Relaxed point defects in YAl7N8 (Cm)

Each is one defect in a periodic cell, named by the atoms that it adds and removes. Nearby atoms may have rearranged, and its site needn't be the most stable one. Unless it was free, the lattice is the bulk crystal's, which may come from another functional.

Mn in place of one Al atom (Al27MnN32Y4, charge +2, atomic moments summing to 1.9 μB), loosely relaxed in r2SCAN:
64
Lattice="-5.0444 6.3776 5.5567 5.0444 6.3776 -5.5567 -5.1376 6.3776 -5.5599" pbc="T T T"
Al -0.061 11.088 -8.334
N -0.807 9.579 -7.555
Al -2.678 9.567 -7.399
Al -2.574 12.758 -7.375
N -0.595 12.812 -7.402
Al -2.759 15.928 -7.397
Y 5.022 6.39 -5.554
Y -0.03 9.563 -5.559
N -2.979 6.37 -5.519
Al -0.067 6.378 -5.457
N 1.958 6.388 -5.478
N 2.174 9.545 -5.498
Al -5.12 9.623 -5.487
N -3.159 9.57 -5.491
N -2.931 12.758 -5.526
Al -5.155 15.938 -5.47
N -3.13 15.942 -5.504
Al -2.559 7.953 -4.59
N -0.704 7.844 -4.475
Al 2.471 7.981 -4.51
N -5.76 11.038 -4.469
Al -2.536 11.183 -4.544
N -0.668 11.295 -4.483
Al -2.547 14.331 -4.528
N -5.769 14.482 -4.472
N -5.768 17.41 -4.496
N -5.757 8.144 -4.385
Al -5.08 11.18 -2.77
N -3.205 4.738 -2.707
Al -0.044 4.82 -2.734
N 1.888 4.819 -2.705
Al -0.068 7.936 -2.741
N 1.859 7.937 -2.705
Mn -5.15 8.009 -2.737
N -3.283 7.998 -2.714
N -3.187 11.14 -2.709
Al -0.032 11.196 -2.741
Al -5.124 14.384 -2.738
N -3.2 14.376 -2.71
N -5.829 9.505 -2.08
N -0.799 6.385 -2.005
N -0.743 12.754 -1.997
Al -2.472 3.171 -1.806
N -0.545 3.184 -1.788
Al -2.653 6.33 -1.807
Al -2.478 9.613 -1.78
N -0.567 9.562 -1.811
N -5.646 12.735 -1.796
Al -7.579 12.751 -1.812
Al -2.617 12.768 -1.834
Y 0.002 6.396 -0.009
Y -5.109 9.573 -0.001
N -2.927 9.568 0.05
Al -5.085 6.396 0.144
N -3.115 6.37 0.077
Al -2.497 4.762 1.03
Al -2.505 7.992 1.031
Al -2.511 11.14 1.028
Al -7.599 11.182 1.021
N -5.713 7.864 1.097
N -5.722 11.287 1.085
Al -5.058 7.942 2.827
N -3.142 4.796 2.851
N -3.143 7.94 2.852

Mn in place of one Al atom (Al27MnN32Y4, atomic moments summing to 3.7 μB), loosely relaxed in r2SCAN:
64
Lattice="-5.0444 6.3776 5.5567 5.0444 6.3776 -5.5567 -5.1376 6.3776 -5.5599" pbc="T T T"
Al -0.078 11.141 -8.29
N -0.803 9.58 -7.551
Al -2.688 9.589 -7.405
Al -2.534 12.762 -7.368
N -0.608 12.763 -7.363
Al -2.691 15.952 -7.393
Al -0.071 6.329 -5.482
N 1.926 6.387 -5.494
Y -0.086 9.518 -5.537
Al -5.163 9.581 -5.477
N 2.108 9.561 -5.518
N -3.21 9.663 -5.547
Y -5.136 12.747 -5.533
Al -0.073 12.746 -5.465
N -2.949 12.776 -5.518
N -3.167 15.942 -5.492
Al -5.166 15.953 -5.46
Mn -2.579 7.924 -4.514
Al 2.546 7.99 -4.539
N -5.758 8.101 -4.479
N -5.8 11.023 -4.469
Al -2.562 11.191 -4.543
N -0.683 11.274 -4.483
Al -2.551 14.34 -4.536
N -5.773 14.489 -4.47
N -5.759 17.433 -4.475
N -0.687 7.757 -4.437
N -3.198 4.769 -2.714
Al -0.033 4.811 -2.734
N 1.89 4.832 -2.722
Al -0.038 7.921 -2.698
N 1.882 7.949 -2.717
Al -5.136 8.016 -2.727
Al -5.131 11.12 -2.745
N -3.205 11.141 -2.712
Al -0.041 11.194 -2.743
Al -5.12 14.397 -2.742
N -3.202 14.386 -2.714
N -3.221 8.029 -2.581
N -0.757 6.362 -1.974
N -5.869 9.575 -2.002
N -0.764 12.752 -2.001
Al -7.559 12.754 -1.86
Al -2.496 3.195 -1.811
N -0.573 3.186 -1.81
Al -2.629 6.38 -1.807
Al -2.476 9.589 -1.788
N -0.553 9.568 -1.806
N -5.637 12.76 -1.827
Al -2.636 12.764 -1.838
Y -5.068 9.537 -0.012
N -7.942 12.7 -0.018
Y -10.147 12.762 -0.019
N -3.117 6.378 0.088
N -2.883 9.59 0.063
Al -2.528 4.759 1.018
Al -2.504 7.999 1.025
Al -7.574 11.15 1.025
Al -2.498 11.164 1.025
N -5.726 7.835 1.086
N -5.709 11.252 1.083
N -3.168 4.813 2.839
Al -5.086 7.941 2.818
N -3.158 7.953 2.846

Mn in place of one Al atom (Al27MnN32Y4, charge -2, atomic moments summing to 3.9 μB), loosely relaxed in r2SCAN:
64
Lattice="-5.0444 6.3776 5.5567 5.0444 6.3776 -5.5567 -5.1376 6.3776 -5.5599" pbc="T T T"
Al -0.073 11.128 -8.285
N -0.812 9.562 -7.576
Al -2.7 9.593 -7.427
N -0.628 12.736 -7.355
Al -2.701 15.948 -7.37
Al -2.535 12.735 -7.344
N -3.305 9.751 -5.645
Al -0.075 6.317 -5.493
N 1.954 6.346 -5.518
Y -5.046 6.438 -5.512
Y -0.206 9.546 -5.486
N 2.049 9.566 -5.521
Y -5.118 12.719 -5.535
N -2.935 12.749 -5.486
Al -0.059 12.77 -5.465
N -3.173 15.909 -5.474
Al -5.157 15.951 -5.459
N -0.445 7.726 -4.463
Al 2.453 7.976 -4.542
N -5.838 8.135 -4.466
N -5.839 11.023 -4.471
Al -2.537 11.111 -4.506
Al -2.545 14.33 -4.54
N -5.749 14.47 -4.475
N -5.732 17.439 -4.476
Mn -2.558 8.176 -4.424
N -0.658 11.369 -4.446
Al -0.045 4.809 -2.761
N 1.887 4.829 -2.756
Al -5.148 11.13 -2.754
N -3.199 4.759 -2.719
Al -0.004 7.915 -2.731
N 1.918 7.928 -2.66
Al -5.181 8.013 -2.725
N -3.23 11.162 -2.689
Al -0.025 11.206 -2.725
Al -5.115 14.379 -2.735
N -3.193 14.375 -2.712
N -3.325 7.998 -2.473
N -0.767 6.358 -1.984
N -5.891 9.593 -2
N -0.733 12.77 -1.964
Al -2.438 9.558 -1.882
Al -2.532 3.192 -1.8
N -0.61 3.19 -1.825
Al -2.646 6.383 -1.816
N -0.507 9.565 -1.796
Al -7.563 12.737 -1.829
N -5.642 12.754 -1.85
Al -2.612 12.756 -1.822
Y -4.997 9.528 -0.048
N -2.811 9.585 0.037
N -7.943 12.625 -0.043
Al -0.069 3.21 0.07
N -3.113 6.377 0.087
Al -2.566 4.75 1.015
Al -2.478 7.989 1.009
Al -7.577 11.149 0.992
Al -2.467 11.17 0.994
N -5.719 7.866 1.079
N -5.704 11.206 1.06
N -3.163 4.799 2.833
Al -5.089 7.951 2.815
N -3.159 7.952 2.826

Mn in place of one Al atom (Al27MnN32Y4, charge -1, atomic moments summing to 4.5 μB), loosely relaxed in r2SCAN:
64
Lattice="-5.0444 6.3776 5.5567 5.0444 6.3776 -5.5567 -5.1376 6.3776 -5.5599" pbc="T T T"
Al -0.068 11.129 -8.287
N -0.809 9.566 -7.559
Al -2.689 9.556 -7.408
Mn -2.536 12.755 -7.387
Al -2.689 15.955 -7.408
N -0.425 12.755 -7.343
Y -0.039 9.571 -5.557
N -2.979 6.379 -5.52
Al -0.068 6.378 -5.47
N 1.936 6.378 -5.486
Y 5.016 6.378 -5.542
Al -5.163 9.572 -5.465
N -3.163 9.572 -5.493
N 2.148 9.594 -5.53
Al -0.057 12.756 -5.455
Al -5.163 15.939 -5.465
N -3.163 15.94 -5.493
N -2.972 12.756 -5.358
Al -2.566 7.959 -4.551
N -0.705 7.843 -4.504
Al 2.529 8.017 -4.537
N -5.774 8.113 -4.465
N -5.763 11.041 -4.474
Al -2.554 11.175 -4.502
N -0.672 11.286 -4.459
Al -2.554 14.336 -4.502
N -5.763 14.47 -4.474
N -5.774 17.399 -4.466
N 1.81 4.665 -2.805
Al -0.06 4.802 -2.765
Al -0.059 7.955 -2.765
N 1.81 8.091 -2.804
N -3.185 4.739 -2.728
Al -5.112 8.004 -2.73
N -3.185 8.017 -2.728
Al -5.127 11.128 -2.738
N -3.208 11.123 -2.679
Al -0.029 11.197 -2.73
Al -5.127 14.383 -2.738
N -3.208 14.389 -2.679
N -0.777 6.378 -2.033
N -5.854 9.568 -2.002
N -0.765 12.756 -1.996
Al -2.48 3.194 -1.811
N -0.568 3.177 -1.8
Al -2.657 6.378 -1.842
Al -2.48 9.562 -1.811
N -0.568 9.58 -1.8
Al -7.577 12.756 -1.807
N -5.65 12.756 -1.807
Al -2.637 12.756 -1.83
Y 0.024 6.379 -0.028
N -2.897 9.54 0.026
Y -5.084 9.562 0
N -3.089 6.378 0.081
Al -2.496 4.778 1.025
Al -2.496 7.979 1.026
Al -2.516 11.116 1.02
Al -7.61 11.176 1.006
N -5.717 7.848 1.097
N -5.75 11.291 1.053
Al -5.074 7.937 2.827
N -3.152 4.836 2.85
N -3.153 7.92 2.85

Mn in place of one Al atom (Al27MnN32Y4, charge +1, atomic moments summing to 2.8 μB), loosely relaxed in r2SCAN:
64
Lattice="-5.0444 6.3776 5.5567 5.0444 6.3776 -5.5567 -5.1376 6.3776 -5.5599" pbc="T T T"
Al -0.065 11.083 -8.308
N -0.81 9.554 -7.557
Al -2.678 9.561 -7.397
Al -2.538 12.743 -7.364
Al -2.724 15.941 -7.408
N -0.573 12.709 -7.336
Y -0.054 9.573 -5.555
Y -5.16 6.414 -5.527
N -2.974 6.37 -5.518
Al -0.063 6.377 -5.464
N 1.955 6.394 -5.477
Al -5.137 9.629 -5.486
N -3.154 9.571 -5.487
N 2.14 9.571 -5.51
N -2.931 12.757 -5.517
Al -5.155 15.948 -5.467
N -3.134 15.941 -5.504
Al -0.048 12.747 -5.421
Al -2.559 7.95 -4.568
N -0.695 7.839 -4.475
Al 2.497 8.008 -4.52
N -5.76 11.075 -4.496
Al -2.545 11.184 -4.531
N -0.679 11.289 -4.45
Al -2.541 14.33 -4.529
N -5.771 14.488 -4.475
N -5.77 17.412 -4.482
N -5.777 8.189 -4.438
Al -5.107 11.174 -2.777
N -3.199 4.733 -2.717
Al -0.042 4.813 -2.746
N 1.89 4.813 -2.704
Al -0.052 7.929 -2.744
N 1.878 7.933 -2.702
Mn -5.155 7.987 -2.723
N -3.24 7.977 -2.702
N -3.197 11.137 -2.703
Al -0.033 11.198 -2.721
Al -5.125 14.377 -2.741
N -3.199 14.372 -2.711
N -5.858 9.574 -2.087
N -0.789 6.374 -2.018
N -0.745 12.758 -1.976
Al -2.479 3.178 -1.808
N -0.552 3.188 -1.8
Al -2.65 6.335 -1.816
Al -2.483 9.591 -1.789
N -0.564 9.556 -1.806
N -5.649 12.747 -1.8
Al -7.581 12.753 -1.812
Al -2.62 12.764 -1.829
Y 0.01 6.415 -0.029
Y -5.114 9.559 -0.038
N -2.925 9.569 0.049
N -3.113 6.375 0.076
Al -2.498 4.775 1.022
Al -2.507 7.99 1.027
Al -2.513 11.141 1.027
Al -7.593 11.177 1.017
N -5.71 7.852 1.094
N -5.713 11.277 1.068
N -3.153 4.808 2.846
Al -5.067 7.941 2.828
N -3.15 7.94 2.849

Mn in place of one Al atom (Al27MnN32Y4, charge +3, atomic moments summing to 1 μB), loosely relaxed in r2SCAN:
64
Lattice="-5.0444 6.3776 5.5567 5.0444 6.3776 -5.5567 -5.1376 6.3776 -5.5599" pbc="T T T"
Al -0.087 11.17 -8.314
N -0.757 9.592 -7.569
Al -2.619 9.556 -7.463
Al 2.485 9.562 -7.467
Al -2.52 12.741 -7.365
N -0.59 12.787 -7.387
Al -2.672 15.955 -7.389
Y -5.093 6.426 -5.577
N 1.875 6.375 -5.493
Y -0.043 9.521 -5.548
N 2.218 9.569 -5.524
Y -5.103 12.727 -5.512
N -2.905 12.713 -5.514
Al -5.164 15.966 -5.463
N -3.148 15.971 -5.491
N -2.849 6.494 -5.439
N -2.739 9.436 -5.422
Al 2.46 7.901 -4.488
Mn -2.49 7.961 -4.541
N -5.869 8.061 -4.482
Al -2.429 11.223 -4.483
N -0.563 11.287 -4.48
Al -2.542 14.325 -4.549
N -5.777 14.496 -4.483
N -5.766 17.457 -4.502
N -0.743 7.761 -4.399
N -5.879 11.062 -4.441
Al -5.177 8.013 -2.78
N -3.173 8.003 -2.834
Al -5.124 11.113 -2.758
Al -5.115 14.391 -2.765
N -3.22 4.775 -2.725
Al -0.029 4.82 -2.713
N 1.898 4.795 -2.705
N 1.854 7.942 -2.685
N -3.196 11.147 -2.737
Al -0.024 11.215 -2.708
N -3.217 14.366 -2.74
Al -0.042 7.942 -2.624
N -0.753 6.371 -1.955
N -5.836 9.56 -2.014
N -0.776 12.766 -1.984
Al -7.538 12.804 -1.891
N -0.626 3.196 -1.833
Al -2.608 6.338 -1.82
Al -2.457 9.634 -1.813
N -0.558 9.584 -1.811
N -5.649 12.766 -1.803
Al -2.641 12.772 -1.836
N -3.134 6.423 0.041
Y -5.104 9.566 0.002
N -2.909 9.58 0.009
Al -5.094 12.693 0.048
Al -0.799 3.201 0.065
Al -5.108 6.404 0.065
Al -2.506 8.011 0.984
Al -2.501 11.148 1.005
Al -2.612 4.868 1.062
N -5.728 7.844 1.084
Al -7.579 11.13 1.072
N -5.735 11.312 1.097
Al -5.098 7.949 2.816
N -3.158 7.961 2.837
N -3.161 4.854 2.911

Mn in place of one Al atom (Al27MnN32Y4, charge +4), loosely relaxed in r2SCAN:
64
Lattice="-5.0444 6.3776 5.5567 5.0444 6.3776 -5.5567 -5.1376 6.3776 -5.5599" pbc="T T T"
Al -0.086 11.161 -8.307
Al -2.605 9.553 -7.476
N -0.746 9.586 -7.545
Al 2.479 9.552 -7.458
Al -2.517 12.74 -7.362
N -0.58 12.786 -7.383
Al -2.666 15.958 -7.385
Y -5.092 6.413 -5.581
N 1.883 6.368 -5.489
Y -0.055 9.494 -5.518
N 2.206 9.566 -5.517
Y -5.119 12.733 -5.532
N -2.92 12.712 -5.516
Al -5.158 15.962 -5.452
N -3.148 15.966 -5.491
N -2.837 6.518 -5.427
N -2.72 9.398 -5.396
Mn -2.48 7.944 -4.53
Al 2.468 7.898 -4.493
N -5.86 8.054 -4.487
Al -2.436 11.242 -4.471
N -0.573 11.284 -4.484
Al -2.542 14.318 -4.544
N -5.773 14.487 -4.475
N -5.761 17.452 -4.495
N -0.777 7.72 -4.366
N -5.872 11.067 -4.448
N -3.13 7.988 -2.87
Al -5.204 8.006 -2.781
Al -5.121 11.112 -2.762
Al -5.108 14.387 -2.757
N -3.222 4.766 -2.72
Al -0.024 4.806 -2.72
N 1.9 4.793 -2.698
N 1.865 7.944 -2.686
N -3.198 11.142 -2.734
Al -0.021 11.215 -2.709
N -3.215 14.361 -2.738
Al -0.014 7.965 -2.597
N -0.764 6.381 -1.993
N -5.827 9.556 -2.019
N -0.775 12.762 -1.986
Al -7.528 12.796 -1.909
N -0.629 3.201 -1.83
Al -2.624 6.315 -1.812
N -0.558 9.589 -1.805
Al -2.452 9.655 -1.798
N -5.647 12.764 -1.795
Al -2.639 12.772 -1.836
N -3.125 6.418 0.044
Y -5.104 9.56 0.001
N -2.909 9.572 0.015
Al -5.072 12.665 0.038
Al -0.801 3.198 0.066
Al -5.102 6.403 0.067
Al -2.505 8.005 0.989
Al -2.494 11.141 1.011
Al -2.609 4.86 1.065
N -5.725 7.84 1.083
Al -7.586 11.101 1.085
N -5.746 11.311 1.095
Al -5.103 7.95 2.819
N -3.16 4.85 2.912
N -3.161 7.957 2.851

Mn in place of one Al atom (Al27MnN32Y4, charge -4, atomic moments summing to 2.6 μB), loosely relaxed in r2SCAN:
64
Lattice="-5.0444 6.3776 5.5567 5.0444 6.3776 -5.5567 -5.1376 6.3776 -5.5599" pbc="T T T"
Al -0.048 11.121 -8.273
N -0.778 9.537 -7.613
Al -2.667 9.632 -7.495
N -0.605 12.721 -7.337
Al -2.498 12.76 -7.322
Al -2.676 15.964 -7.33
N -3.097 9.913 -5.722
N 1.876 9.614 -5.562
Y -5.097 12.633 -5.591
Y -5.157 6.523 -5.497
N -2.92 12.805 -5.457
Al -5.126 15.945 -5.453
Al -5.117 9.411 -5.379
Y -0.488 9.433 -5.436
N -3.152 15.959 -5.44
Al 2.101 7.938 -4.535
N -5.841 10.965 -4.492
Al -2.507 11.208 -4.511
N -5.696 14.408 -4.515
Al -2.522 14.371 -4.529
N -5.699 17.412 -4.462
N 0.147 7.675 -4.45
Mn -3.057 8.314 -4.442
N -0.622 11.343 -4.431
Al -0.058 4.819 -2.784
N 1.889 4.865 -2.802
Al -5.218 8.07 -2.82
Al -5.141 11.109 -2.784
Al -5.085 14.363 -2.753
N -3.188 4.773 -2.723
Al 0.014 7.927 -2.675
N -3.219 11.165 -2.729
Al 0.014 11.213 -2.713
N -3.172 14.374 -2.714
N 1.892 7.948 -2.462
N -3.337 7.982 -2.45
N -0.799 6.377 -2.016
N -5.872 9.613 -1.968
N -0.707 12.774 -1.992
Al -2.429 9.542 -1.916
Al -2.575 12.739 -1.865
Al -2.551 3.211 -1.762
N -0.619 3.23 -1.826
Al -2.662 6.38 -1.811
N -0.507 9.592 -1.788
Al -7.576 12.768 -1.784
N -5.642 12.751 -1.849
N -3.055 12.573 -0.07
Y -4.958 9.516 -0.048
N -2.775 9.54 0.028
Al -5.01 12.636 0.025
N -7.979 12.704 0.007
Al -5.077 6.37 0.1
N -3.093 6.363 0.098
Al -2.582 4.692 0.995
Al -2.437 7.956 0.997
Al -2.422 11.135 0.964
Al -7.586 11.209 0.997
N -5.708 11.217 1.029
N -5.688 7.867 1.091
N -1.074 1.682 1.159
N -3.125 7.97 2.802
N -3.134 4.812 2.85
Al -5.059 7.988 2.862

Mn in place of one Al atom (Al27MnN32Y4, charge -3, atomic moments summing to 3.2 μB), loosely relaxed in r2SCAN:
64
Lattice="-5.0444 6.3776 5.5567 5.0444 6.3776 -5.5567 -5.1376 6.3776 -5.5599" pbc="T T T"
Al -0.049 11.149 -8.312
N -0.758 9.58 -7.661
Al -2.64 9.535 -7.38
Al -2.691 15.955 -7.354
N -0.616 12.728 -7.328
Al -2.527 12.75 -7.339
N -3.169 9.943 -5.578
Al -0.097 6.337 -5.476
N 1.935 6.341 -5.499
Y -5.104 6.486 -5.519
Al -5.078 9.464 -5.463
Y -0.287 9.532 -5.544
N 1.986 9.556 -5.526
Y -5.114 12.647 -5.546
N -2.933 12.832 -5.485
Al -5.161 15.95 -5.462
N -3.175 15.913 -5.463
Mn -2.72 8.043 -5.024
Al 2.392 7.987 -4.51
N -5.821 10.953 -4.466
Al -2.519 11.287 -4.496
N -5.731 14.429 -4.519
Al -2.539 14.367 -4.525
N -5.727 17.432 -4.484
N -0.483 7.758 -4.441
N -5.942 8.119 -4.374
N -0.657 11.339 -4.422
Al -5.105 14.376 -2.767
N -3.186 4.771 -2.714
Al -0.034 4.805 -2.74
N 1.899 4.822 -2.724
Al -0.034 7.919 -2.715
Al -5.158 8.018 -2.702
Al -5.144 11.106 -2.749
N -3.204 11.154 -2.692
Al -0.01 11.207 -2.708
N -3.186 14.379 -2.705
N 1.879 7.939 -2.626
N -3.307 8.04 -2.468
N -0.769 6.36 -1.978
N -0.753 12.764 -1.979
N -5.88 9.593 -1.95
N -5.62 12.746 -1.859
Al -2.529 3.204 -1.775
N -0.608 3.208 -1.811
Al -2.645 6.414 -1.838
Al -2.47 9.559 -1.813
N -0.547 9.571 -1.808
Al -7.556 12.782 -1.822
Al -2.622 12.76 -1.805
N -7.981 12.517 -0.062
Y -4.992 9.527 -0.004
Al -5.083 6.377 0.117
N -3.098 6.353 0.083
N -2.809 9.593 0.069
Al -2.553 4.709 1.011
Al -2.464 7.973 0.99
Al -7.583 11.128 1.016
Al -2.457 11.169 1.031
N -5.712 7.855 1.108
N -5.704 11.218 1.081
N -3.152 4.798 2.834
N -3.146 7.95 2.764
Al -5.061 7.962 2.861
